Relaxed structures: I4/mcm Ta2Ni(110) on Fm-3m Au(111)

1 cell of Ta2Ni(110) on 3 of Au(111), with [1-11] along [1-21]; the film is strained by +4.2% and +0.0% in the plane and −1.5% along its normal. The learned potential PET-MAD placed the film on the substrate, for up to three pairs of terminations. DFT then relaxed up to 6 Å on each side of the interface, with the rest of the substrate held and the rest of the film rigid, and the same atoms of each slab alone.

The interface (15 Au, 6 Ni and 12 Ta atoms), relaxed in r2SCAN+rVV10:
33
Lattice="0 5.0357 0 -4.361 -2.5178 0 0 0 35.84" pbc="T T F"
Au -4.359 -0.842 6.555
Au -2.906 1.676 6.555
Au -1.452 4.194 6.555
Au -2.907 -0.004 8.983
Au -1.454 2.514 8.983
Au 0 5.032 8.983
Au -2.907 -1.679 11.354
Au -1.454 0.839 11.354
Au 0 3.357 11.354
Au -4.333 -0.856 13.719
Au -1.437 -0.828 13.711
Au -2.912 1.665 13.712
Au -1.436 2.527 16.017
Au -2.948 0.024 16.182
Au -0.004 4.982 16.196
Ta -1.375 0.994 18.329
Ta -2.743 3.358 18.33
Ta -4.212 0.921 19.399
Ni -4.216 -1.621 20.369
Ni -2.053 -0.329 20.366
Ta -2.016 2.185 21.102
Ta -3.53 -0.285 22.489
Ta -0.55 4.629 22.493
Ta -2.036 2.178 23.859
Ni -4.216 -1.597 24.627
Ni -2.037 -0.338 24.627
Ta -4.216 0.92 25.362
Ta -1.342 0.971 26.74
Ta -2.739 3.385 26.742
Ta -4.219 0.922 28.07
Ni -4.218 -1.598 28.91
Ni -2.04 -0.339 28.911
Ta -2.037 2.179 29.319

The strained slab of I4/mcm Ta2Ni(110) alone (6 Ni and 12 Ta atoms), relaxed in r2SCAN+rVV10:
18
Lattice="0 5.0357 0 -4.361 -2.5178 0 0 0 24" pbc="T T F"
Ta -1.359 1.017 6.492
Ta -2.67 3.358 6.493
Ta -4.194 0.927 7.496
Ni -4.194 -1.59 8.49
Ni -2.013 -0.331 8.504
Ta -2.013 2.187 9.239
Ta -3.504 -0.273 10.62
Ta -0.522 4.646 10.621
Ta -2.014 2.186 11.997
Ni -4.194 -1.59 12.765
Ni -2.014 -0.331 12.765
Ta -4.193 0.928 13.5
Ta -1.32 0.979 14.878
Ta -2.716 3.393 14.88
Ta -4.196 0.93 16.208
Ni -4.195 -1.59 17.049
Ni -2.017 -0.332 17.049
Ta -2.014 2.187 17.457

The interface (15 Au, 6 Ni and 12 Ta atoms), relaxed in r2SCAN+rVV10:
33
Lattice="0 5.0357 0 -4.361 -2.5178 0 0 0 38.4" pbc="T T F"
Au -4.359 -0.842 7.577
Au -2.906 1.676 7.577
Au -1.452 4.194 7.577
Au -2.907 -0.004 10.005
Au -1.454 2.514 10.005
Au 0 5.032 10.005
Au -2.907 -1.679 12.376
Au -1.454 0.839 12.376
Au 0 3.357 12.376
Au -4.33 -0.831 14.708
Au -1.486 -0.838 14.749
Au -2.927 1.636 14.754
Au -0.048 0.057 16.998
Au -1.435 2.448 16.984
Au -2.899 -0.032 18.463
Ni -2.906 2.488 19.074
Ni -0.716 3.744 19.07
Ta -0.724 1.231 19.735
Ta -2.203 -1.253 21.183
Ta -3.596 1.184 21.186
Ta -0.72 1.225 22.505
Ni -2.9 2.484 23.302
Ni -0.72 3.743 23.303
Ta -2.901 -0.035 24.073
Ta -0.025 0.02 25.45
Ta -1.415 2.43 25.452
Ta -2.9 -0.035 26.791
Ni -2.898 2.484 27.596
Ni -0.717 3.741 27.597
Ta -0.721 1.223 28.308
Ta -2.19 -1.258 29.711
Ta -3.602 1.188 29.712
Ta -0.715 1.224 30.818

The strained slab of I4/mcm Ta2Ni(110) alone (6 Ni and 12 Ta atoms), relaxed in r2SCAN+rVV10:
18
Lattice="0 5.0357 0 -4.361 -2.5178 0 0 0 25.6" pbc="T T F"
Ni -2.903 2.477 6.942
Ni -0.724 3.736 6.953
Ta -0.721 1.219 7.704
Ta -2.211 -1.248 8.992
Ta -3.595 1.166 8.992
Ta -0.722 1.217 10.345
Ni -2.902 2.476 11.119
Ni -0.722 3.735 11.115
Ta -2.903 -0.042 11.884
Ta -0.027 0.012 13.262
Ta -1.417 2.423 13.264
Ta -2.902 -0.042 14.603
Ni -2.901 2.476 15.408
Ni -0.719 3.734 15.409
Ta -0.723 1.215 16.12
Ta -2.192 -1.266 17.523
Ta -3.604 1.18 17.524
Ta -0.717 1.217 18.63

The interface (15 Au, 6 Ni and 12 Ta atoms), relaxed in r2SCAN+rVV10:
33
Lattice="0 5.0357 0 -4.361 -2.5178 0 0 0 35.84" pbc="T T F"
Au -4.359 -0.842 6.598
Au -2.906 1.676 6.598
Au -1.452 4.194 6.598
Au -2.907 -0.004 9.025
Au -1.454 2.514 9.025
Au 0 5.032 9.025
Au -2.907 -1.679 11.397
Au -1.454 0.839 11.397
Au 0 3.357 11.397
Au -0.046 1.677 13.72
Au -1.466 4.14 13.726
Au -2.898 1.68 13.858
Au -2.952 -0.159 16.046
Au -0.155 0.037 16.059
Au -1.568 2.454 16.846
Ta -3.749 1.174 18.243
Ni -3.747 -1.344 18.593
Ni -1.568 -0.086 18.569
Ta -1.567 2.431 19.627
Ta -3.052 -0.032 20.849
Ta -0.079 4.896 20.848
Ta -1.565 2.433 22.294
Ni -3.746 -1.345 23.031
Ni -1.566 -0.086 23.03
Ta -3.746 1.172 23.8
Ta -0.875 1.238 25.138
Ta -2.255 3.63 25.139
Ta -3.748 1.169 26.562
Ni -3.744 -1.348 27.258
Ni -1.565 -0.088 27.26
Ta -1.564 2.43 28.27
Ta -3.083 0.027 29.25
Ta -0.045 4.841 29.247

The strained slab of I4/mcm Ta2Ni(110) alone (6 Ni and 12 Ta atoms), relaxed in r2SCAN+rVV10:
18
Lattice="0 5.0357 0 -4.361 -2.5178 0 0 0 24" pbc="T T F"
Ta -3.748 1.174 6.472
Ni -3.748 -1.344 6.904
Ni -1.568 -0.085 6.901
Ta -1.567 2.433 7.781
Ta -3.059 -0.024 9.083
Ta -0.076 4.89 9.083
Ta -1.568 2.433 10.481
Ni -3.748 -1.344 11.239
Ni -1.568 -0.085 11.239
Ta -3.748 1.173 12.009
Ta -0.877 1.238 13.346
Ta -2.257 3.631 13.347
Ta -3.75 1.17 14.77
Ni -3.746 -1.347 15.466
Ni -1.567 -0.087 15.468
Ta -1.565 2.431 16.478
Ta -3.085 0.028 17.458
Ta -0.047 4.842 17.456
